Relaxed surfaces of Ag2Al2TeS3 (C2)

Miller indices refer to the conventional cell with roughly a = 12.1 Å, b = 5.9 Å, c = 6.0 Å, beta = 117.3°. A slab's termination, or an adsorbate's site, needn't be the most stable one. Unless it was free, the lattice is the bulk crystal's, which may come from another functional.

A (001) slab (6 Ag, 6 Al, 9 S and 3 Te atoms), relaxed in r2SCAN with the first 10 atoms held:
24
Lattice="5.7946 0 0 2.8973 6.0181 0 0 0 29.5293" pbc="T T F"
S 1.66 1.726 11.624
Ag 5.788 3.507 12.553
Te 7.533 5.566 13.239
Ag 2.891 1.608 13.925
S 4.558 3.389 14.853
Al 3.15 5.09 15.361
S 1.416 0.94 15.915
Al 6.047 2.807 16.469
S 7.455 4.509 16.977
Ag 2.891 0.272 17.905
Te 2.289 2.92 7.478
Ag 6.01 1.493 8.115
Ag 6.219 4.249 8.99
S 4.441 0.505 9.615
Al 3.051 2.331 9.894
S 4.284 4.138 10.585
Al 0.268 0.021 11.142
Te 4.639 2.338 18.586
Ag 2.704 4.23 19.35
S 1.557 0.04 20.134
Al 6.012 1.825 20.745
Al 6.348 5.64 21.213
S 7.204 3.621 21.433
S 4.522 1.188 22.26

A (101) slab (12 Ag, 12 Al, 18 S and 6 Te atoms), relaxed in r2SCAN:
48
Lattice="5.7946 0 0 0 15.7563 0 0 0 25.0496" pbc="T T F"
Te 2.061 4.592 6.922
S 1.581 0.312 6.971
S 1.302 12.312 7.3
Ag 0.536 2.49 7.796
S 1.628 8.722 7.789
Al 0.65 14.384 7.861
Ag 0.399 6.351 8.045
Al 0.528 10.523 8.35
Ag 2.653 0.999 9.177
Al 3.034 4.692 9.277
S 4.385 10.458 9.408
Ag 2.694 12.42 9.438
S 4.462 2.885 9.515
Al 3.099 8.543 9.481
Te 4.486 14.569 9.488
S 4.268 6.631 9.581
S 1.598 4.667 11.093
Al 0.164 2.933 11.209
S 1.335 0.98 11.464
Ag 0.006 10.937 11.548
Al 0.132 14.833 11.64
Te 1.682 8.754 11.656
S 1.538 13.037 11.692
Ag 5.642 6.589 11.773
Ag 2.744 5.494 13.277
Te 4.579 3.33 13.394
Al 3.029 13.007 13.41
S 4.435 14.803 13.357
Ag 2.903 1.146 13.502
S 4.232 11.103 13.585
Al 3.061 9.15 13.841
S 4.496 7.417 13.957
S 1.37 5.452 15.468
S 1.565 9.199 15.534
S 1.488 1.625 15.642
Al 0.201 3.541 15.569
Te 1.589 13.27 15.561
Ag 5.592 15.419 15.611
Al 0.137 7.391 15.773
Ag 5.55 11.084 15.872
Al 3.425 1.561 16.699
Ag 3.296 5.732 17.005
Al 3.548 13.455 17.189
S 4.525 3.361 17.261
Ag 3.433 9.593 17.253
S 4.199 15.527 17.749
Te 4.958 7.491 18.128
S 4.479 11.771 18.079

A (20-1) slab (6 Ag, 6 Al, 9 S and 3 Te atoms), relaxed in r2SCAN with the first 8 atoms held:
24
Lattice="5.7946 0 0 2.8973 6.2543 0 0 0 28.7625" pbc="T T F"
S 7.455 3.746 12.35
Al 3.15 2.062 12.689
Te 1.739 0 13.379
Al 6.047 4.192 14.069
S 4.558 2.508 14.407
Ag 5.788 0.478 15.496
S 7.211 4.684 15.954
Ag 2.891 2.635 16.412
S 4.606 0.428 7.361
Te 1.671 2.836 7.837
Al 2.792 5.07 8.308
Al 3.118 0.965 8.915
S 4.663 5.401 9.438
Ag 6.113 3.324 10.186
S 4.276 1.569 10.793
Ag 2.877 5.807 11.25
S 1.648 0.625 17.489
Al 6.02 5.192 17.815
Te 4.645 3.113 18.554
Al 6.118 1.069 19.304
S 7.544 5.558 19.479
Ag 2.505 3.216 20.273
Ag 2.981 0.347 20.804
S 1.033 1.545 21.349

A (11-1) slab (6 Ag, 6 Al, 9 S and 3 Te atoms), relaxed in r2SCAN with the first 8 atoms held:
24
Lattice="6.6792 0 0 -1.6581 6.6904 0 0 0 25.1387" pbc="T T F"
S 4.187 0.764 11.404
Ag 0.201 6.274 11.377
Al 4.309 3.013 11.71
S -0.227 3.738 11.83
S 3.131 3.685 13.529
Ag 3.169 6.248 13.63
Al 0.944 3.099 13.671
Te 0.76 0.514 13.762
S -0.005 4.345 6.98
S 3.988 0.492 7.638
Ag 4.792 2.921 7.705
Al 0.358 6.187 8.029
S 0.64 0.696 9.328
Ag 0.537 3.446 9.305
Al 3.5 6.68 9.495
Te 3.229 4.101 9.637
S -0.038 3.924 15.535
Ag 4.042 3.17 15.934
Al 0.206 6.158 15.884
S 3.967 0.316 15.975
Al 3.732 5.831 17.237
Ag 1.249 2.595 17.267
S 0.667 0.122 17.663
Te 3.357 3.723 18.543
